Relaxed crystal structures

MnZrNb2O8 (P2), relaxed in r2SCAN+U:
{"group": "P2", "cell": {"a": 4.863, "b": 5.744, "c": 5.12, "beta": 91.6}, "sites": [["Mn", "1c", 0.5, 0.69, 0], ["Zr", "1d", 0.5, 0.3163, 0.5], ["Nb", "1a", 0, 0.1719, 0], ["Nb", "1b", 0, 0.8096, 0.5], ["O", "2e", 0.2265, 0.1081, 0.6877], ["O", "2e", 0.7924, 0.8973, 0.8071], ["O", "2e", 0.2592, 0.3759, 0.1613], ["O", "2e", 0.7358, 0.6092, 0.3516]]}

Sr3MnNb2O9 (P-3m1), relaxed in r2SCAN+U:
{"group": "P-3m1", "cell": {"a": 5.717, "c": 7.042}, "sites": [["Sr", "1a", 0, 0, 0], ["Sr", "2d", "1/3", "2/3", 0.3314], ["Mn", "1b", 0, 0, 0.5], ["Nb", "2d", "1/3", "2/3", 0.8235], ["O", "3e", 0.5, 0, 0], ["O", "6i", 0.1712, 0.8288, 0.6776]]}

Li3Mn2NbO6 (C2/m), relaxed in r2SCAN+U:
{"group": "C2/m", "cell": {"a": 5.352, "b": 9.26, "c": 5.211, "beta": 110.27}, "sites": [["Nb", "2a", 0, 0, 0], ["Mn", "4g", 0, 0.3328, 0], ["Li", "2d", 0, 0.5, 0.5], ["Li", "4h", 0, 0.1624, 0.5], ["O", "4i", 0.77, 0, 0.2315], ["O", "8j", 0.2321, 0.1535, 0.238]]}

MnThNb2O8 (C2), relaxed in r2SCAN+U:
{"group": "I2", "cell": {"a": 5.353, "b": 11.034, "c": 5.107, "beta": 94.38}, "sites": [["Mn", "2a", 0, 0.121, 0], ["Th", "2b", 0, 0.3836, 0.5], ["Nb", "2a", 0, 0.6475, 0], ["Nb", "2b", 0, 0.8591, 0.5], ["O", "4c", 0.7604, 0.7222, 0.2134], ["O", "4c", 0.7437, 0.2871, 0.7927], ["O", "4c", 0.657, 0.4652, 0.2443], ["O", "4c", 0.834, 0.5463, 0.7541]]}

Sr3MnNb2O9 (P321), relaxed in r2SCAN+U:
{"group": "P321", "cell": {"a": 5.705, "c": 7.041}, "sites": [["Sr", "1a", 0, 0, 0], ["Sr", "2d", "1/3", "2/3", 0.3286], ["Mn", "1b", 0, 0, 0.5], ["Nb", "2d", "1/3", "2/3", 0.824], ["O", "3e", 0.5434, 0, 0], ["O", "6g", 0.2163, 0.8732, 0.6799]]}

La3Mn2NbO9 (P321), relaxed in r2SCAN+U:
{"group": "P321", "cell": {"a": 5.756, "c": 7.075}, "sites": [["La", "1a", 0, 0, 0], ["La", "2d", "1/3", "2/3", 0.2591], ["Nb", "1b", 0, 0, 0.5], ["Mn", "2d", "1/3", "2/3", 0.8112], ["O", "3e", 0.5806, 0, 0], ["O", "6g", 0.2322, 0.9351, 0.6774]]}

La3Mn2NbO9 (P-3m1), relaxed in r2SCAN+U:
{"group": "P-3m1", "cell": {"a": 5.776, "c": 6.981}, "sites": [["La", "1a", 0, 0, 0], ["La", "2d", "1/3", "2/3", 0.26], ["Nb", "1b", 0, 0, 0.5], ["Mn", "2d", "1/3", "2/3", 0.8099], ["O", "3e", 0.5, 0, 0], ["O", "6i", 0.1544, 0.8456, 0.6735]]}
